Relaxed structures from a DFT study of BCl adsorbed on Ru(0001)

They can include metastable forms and reference structures, such as a clean host or a free molecule. Learned potentials proposed many of the starting structures, and made any amorphous part.

A slab (BClRu64), relaxed in rev-vdW-DF2 with the first 32 atoms held:
66
Lattice="10.8425 0 0 -5.4212 9.3898 0 0 0 22.5" pbc="T T F"
Ru 0 1.565 6
Ru 2.711 1.565 6
Ru 5.421 1.565 6
Ru 8.132 1.565 6
Ru -1.355 3.912 6
Ru 1.355 3.912 6
Ru 4.066 3.912 6
Ru 6.777 3.912 6
Ru -2.711 6.26 6
Ru 0 6.26 6
Ru 2.711 6.26 6
Ru 5.421 6.26 6
Ru -4.066 8.607 6
Ru -1.355 8.607 6
Ru 1.355 8.607 6
Ru 4.066 8.607 6
Ru 1.355 0.783 8.138
Ru 4.066 0.783 8.138
Ru 6.777 0.783 8.138
Ru 9.487 0.783 8.138
Ru 0 3.13 8.138
Ru 2.711 3.13 8.138
Ru 5.421 3.13 8.138
Ru 8.132 3.13 8.138
Ru -1.355 5.477 8.138
Ru 1.355 5.477 8.138
Ru 4.066 5.477 8.138
Ru 6.777 5.477 8.138
Ru -2.711 7.825 8.138
Ru 0 7.825 8.138
Ru 2.711 7.825 8.138
Ru 5.421 7.825 8.138
Ru 0.012 1.565 10.273
Ru 2.711 1.565 10.274
Ru 5.426 1.555 10.264
Ru 8.14 1.555 10.266
Ru -1.348 3.908 10.265
Ru 1.362 3.902 10.273
Ru 4.072 3.907 10.266
Ru 6.782 3.907 10.268
Ru -2.703 6.258 10.268
Ru 0.013 6.258 10.265
Ru 2.709 6.256 10.265
Ru 5.426 6.257 10.267
Ru -4.058 8.605 10.266
Ru -1.344 8.608 10.264
Ru 1.362 8.604 10.282
Ru 4.069 8.61 10.265
Ru 1.357 0.771 12.333
Ru 4.052 0.79 12.333
Ru 9.509 0.792 12.333
Ru -0.004 3.132 12.332
Ru 2.722 3.134 12.333
Ru 5.426 3.118 12.331
Ru 8.132 3.12 12.33
Ru -1.346 5.483 12.33
Ru 1.358 5.454 12.333
Ru 4.061 5.487 12.331
Ru 6.778 5.477 12.328
Ru -2.697 7.826 12.331
Ru 5.411 7.825 12.331
Ru 6.779 0.852 12.391
Ru -0.059 7.789 12.391
Ru 2.77 7.791 12.388
B 1.363 8.604 13.762
Cl 1.336 8.627 15.512

A slab (BClRu64), relaxed in rev-vdW-DF2 with the first 32 atoms held:
66
Lattice="10.8425 0 0 -5.4212 9.3898 0 0 0 22.5" pbc="T T F"
Ru 0 1.565 6
Ru 2.711 1.565 6
Ru 5.421 1.565 6
Ru 8.132 1.565 6
Ru -1.355 3.912 6
Ru 1.355 3.912 6
Ru 4.066 3.912 6
Ru 6.777 3.912 6
Ru -2.711 6.26 6
Ru 0 6.26 6
Ru 2.711 6.26 6
Ru 5.421 6.26 6
Ru -4.066 8.607 6
Ru -1.355 8.607 6
Ru 1.355 8.607 6
Ru 4.066 8.607 6
Ru 1.355 0.783 8.138
Ru 4.066 0.783 8.138
Ru 6.777 0.783 8.138
Ru 9.487 0.783 8.138
Ru 0 3.13 8.138
Ru 2.711 3.13 8.138
Ru 5.421 3.13 8.138
Ru 8.132 3.13 8.138
Ru -1.355 5.477 8.138
Ru 1.355 5.477 8.138
Ru 4.066 5.477 8.138
Ru 6.777 5.477 8.138
Ru -2.711 7.825 8.138
Ru 0 7.825 8.138
Ru 2.711 7.825 8.138
Ru 5.421 7.825 8.138
Ru -1.343 3.914 10.237
Ru 4.065 3.913 10.236
Ru 1.361 8.596 10.237
Ru 0.008 1.565 10.267
Ru 2.717 1.564 10.267
Ru 5.432 1.563 10.279
Ru 8.134 1.564 10.277
Ru 1.364 3.909 10.275
Ru 6.783 3.904 10.279
Ru -2.702 6.254 10.268
Ru 0.007 6.256 10.271
Ru 2.718 6.254 10.275
Ru 5.425 6.255 10.266
Ru -4.061 8.604 10.266
Ru -1.346 8.603 10.268
Ru 4.07 8.601 10.267
Ru 1.356 0.784 12.328
Ru 4.058 0.774 12.334
Ru 9.502 0.774 12.332
Ru -0.003 3.122 12.327
Ru 2.717 3.121 12.329
Ru -1.359 5.474 12.329
Ru 1.357 5.476 12.332
Ru 4.077 5.476 12.328
Ru 6.78 5.489 12.334
Ru -2.708 7.823 12.326
Ru 0.001 7.829 12.329
Ru 2.715 7.832 12.327
Ru 5.42 7.823 12.328
Ru 6.78 0.766 12.394
Ru 5.413 3.135 12.39
Ru 8.147 3.135 12.394
B 6.781 2.345 13.857
Cl 6.787 2.34 15.597

A slab (BClRu64), relaxed in rev-vdW-DF2 with the first 32 atoms held:
66
Lattice="10.8425 0 0 -5.4212 9.3898 0 0 0 22.5" pbc="T T F"
Ru 0 1.565 6
Ru 2.711 1.565 6
Ru 5.421 1.565 6
Ru 8.132 1.565 6
Ru -1.355 3.912 6
Ru 1.355 3.912 6
Ru 4.066 3.912 6
Ru 6.777 3.912 6
Ru -2.711 6.26 6
Ru 0 6.26 6
Ru 2.711 6.26 6
Ru 5.421 6.26 6
Ru -4.066 8.607 6
Ru -1.355 8.607 6
Ru 1.355 8.607 6
Ru 4.066 8.607 6
Ru 1.355 0.783 8.138
Ru 4.066 0.783 8.138
Ru 6.777 0.783 8.138
Ru 9.487 0.783 8.138
Ru 0 3.13 8.138
Ru 2.711 3.13 8.138
Ru 5.421 3.13 8.138
Ru 8.132 3.13 8.138
Ru -1.355 5.477 8.138
Ru 1.355 5.477 8.138
Ru 4.066 5.477 8.138
Ru 6.777 5.477 8.138
Ru -2.711 7.825 8.138
Ru 0 7.825 8.138
Ru 2.711 7.825 8.138
Ru 5.421 7.825 8.138
Ru 0.006 1.559 10.268
Ru 2.718 1.561 10.265
Ru 5.428 1.554 10.273
Ru 8.138 1.559 10.266
Ru -1.35 3.909 10.267
Ru 1.363 3.91 10.268
Ru 4.078 3.91 10.265
Ru 6.776 3.908 10.265
Ru -2.708 6.263 10.265
Ru 0.008 6.257 10.266
Ru 2.722 6.26 10.264
Ru 5.428 6.256 10.282
Ru -4.058 8.597 10.265
Ru -1.343 8.607 10.273
Ru 1.356 8.607 10.274
Ru 4.071 8.598 10.264
Ru 1.355 0.771 12.33
Ru 4.063 0.784 12.332
Ru 6.787 0.786 12.332
Ru 9.493 0.77 12.331
Ru 0.001 3.129 12.327
Ru 2.72 3.135 12.331
Ru 5.423 3.106 12.333
Ru 8.127 3.139 12.331
Ru -1.366 5.477 12.331
Ru 1.368 5.479 12.331
Ru -2.69 7.835 12.333
Ru 0.002 7.814 12.333
Ru 2.697 7.832 12.333
Ru 4.007 5.44 12.391
Ru 6.836 5.442 12.386
Ru 5.423 7.893 12.391
B 5.43 6.253 13.763
Cl 5.399 6.263 15.513
